Relaxed crystal structures

TmCuSb2 (P4/nmm), relaxed in r2SCAN:
{"group": "P4/nmm", "origin": 2, "cell": {"a": 4.26, "c": 9.78}, "sites": [["Tm", "2c", 0.25, 0.25, 0.2525], ["Cu", "2a", 0.75, 0.25, 0], ["Sb", "2b", 0.75, 0.25, 0.5], ["Sb", "2c", 0.25, 0.25, 0.8392]]}

CuZn (P4/nmm), relaxed in r2SCAN:
{"group": "P4/nmm", "origin": 2, "cell": {"a": 3.665, "c": 7.453}, "sites": [["Cu", "2c", 0.25, 0.25, 0.2472], ["Cu", "2a", 0.75, 0.25, 0], ["Zn", "2b", 0.75, 0.25, 0.5], ["Zn", "2c", 0.25, 0.25, 0.7662]]}

Cu2ZnGa (P4/nmm), relaxed in r2SCAN:
{"group": "P4/nmm", "origin": 2, "cell": {"a": 3.675, "c": 7.611}, "sites": [["Cu", "2c", 0.25, 0.25, 0.251], ["Cu", "2a", 0.75, 0.25, 0], ["Zn", "2b", 0.75, 0.25, 0.5], ["Ga", "2c", 0.25, 0.25, 0.7696]]}

CuZn (P4/nmm), relaxed in r2SCAN:
{"group": "P4/nmm", "origin": 2, "cell": {"a": 4.182, "c": 5.728}, "sites": [["Cu", "2c", 0.25, 0.25, 0.2454], ["Cu", "2a", 0.75, 0.25, 0], ["Zn", "2b", 0.75, 0.25, 0.5], ["Zn", "2c", 0.25, 0.25, 0.7681]]}

CuZn (P4/nmm), relaxed in r2SCAN:
{"group": "P4/nmm", "origin": 2, "cell": {"a": 4.255, "c": 5.539}, "sites": [["Cu", "2c", 0.25, 0.25, 0.2468], ["Cu", "2a", 0.75, 0.25, 0], ["Zn", "2b", 0.75, 0.25, 0.5], ["Zn", "2c", 0.25, 0.25, 0.7677]]}

LaCuBi2 (P4/nmm), relaxed in PBEsol:
{"group": "P4/nmm", "origin": 2, "cell": {"a": 4.555, "c": 9.905}, "sites": [["La", "2c", 0.25, 0.25, 0.2356], ["Cu", "2a", 0.75, 0.25, 0], ["Bi", "2b", 0.75, 0.25, 0.5], ["Bi", "2c", 0.25, 0.25, 0.8452]]}

ZrCuSn2 (P4/nmm), relaxed in PBEsol:
{"group": "P4/nmm", "origin": 2, "cell": {"a": 4.132, "c": 9.147}, "sites": [["Zr", "2c", 0.25, 0.25, 0.2481], ["Cu", "2a", 0.75, 0.25, 0], ["Sn", "2b", 0.75, 0.25, 0.5], ["Sn", "2c", 0.25, 0.25, 0.8255]]}

LaCuSnSb (P4/nmm), relaxed in PBEsol:
{"group": "P4/nmm", "origin": 2, "cell": {"a": 4.353, "c": 10.164}, "sites": [["La", "2c", 0.25, 0.25, 0.2393], ["Cu", "2a", 0.75, 0.25, 0], ["Sn", "2b", 0.75, 0.25, 0.5], ["Sb", "2c", 0.25, 0.25, 0.8524]]}

LaCuBi2 (P4/nmm), relaxed in r2SCAN:
{"group": "P4/nmm", "origin": 2, "cell": {"a": 4.573, "c": 10.276}, "sites": [["La", "2c", 0.25, 0.25, 0.238], ["Cu", "2a", 0.75, 0.25, 0], ["Bi", "2b", 0.75, 0.25, 0.5], ["Bi", "2c", 0.25, 0.25, 0.8504]]}

LaCuBiSb (P4/nmm), relaxed in r2SCAN:
{"group": "P4/nmm", "origin": 2, "cell": {"a": 4.49, "c": 10.315}, "sites": [["La", "2c", 0.25, 0.25, 0.2368], ["Cu", "2a", 0.75, 0.25, 0], ["Bi", "2b", 0.75, 0.25, 0.5], ["Sb", "2c", 0.25, 0.25, 0.859]]}

LaCuSbAs (P4/nmm), relaxed in PBEsol:
{"group": "P4/nmm", "origin": 2, "cell": {"a": 4.164, "c": 10.16}, "sites": [["La", "2c", 0.25, 0.25, 0.2384], ["Cu", "2a", 0.75, 0.25, 0], ["Sb", "2b", 0.75, 0.25, 0.5], ["As", "2c", 0.25, 0.25, 0.8607]]}

LaCuBiAs (P4/nmm), relaxed in PBEsol:
{"group": "P4/nmm", "origin": 2, "cell": {"a": 4.28, "c": 10.064}, "sites": [["La", "2c", 0.25, 0.25, 0.2275], ["Cu", "2a", 0.75, 0.25, 0], ["Bi", "2b", 0.75, 0.25, 0.5], ["As", "2c", 0.25, 0.25, 0.8638]]}

LaCuBi2 (I4/mmm), relaxed in r2SCAN:
{"group": "I4/mmm", "cell": {"a": 4.596, "c": 20.395}, "sites": [["La", "4e", 0, 0, 0.1304], ["Cu", "4d", 0, 0.5, 0.25], ["Bi", "4c", 0, 0.5, 0], ["Bi", "4e", 0, 0, 0.3242]]}

LaCuBi2 (Cmcm), relaxed in r2SCAN:
{"group": "Cmcm", "cell": {"a": 4.525, "b": 22.038, "c": 4.695}, "sites": [["La", "4c", 0, 0.1143, 0.25], ["Cu", "4c", 0, 0.3199, 0.25], ["Bi", "4c", 0, 0.4369, 0.25], ["Bi", "4c", 0, 0.748, 0.25]]}
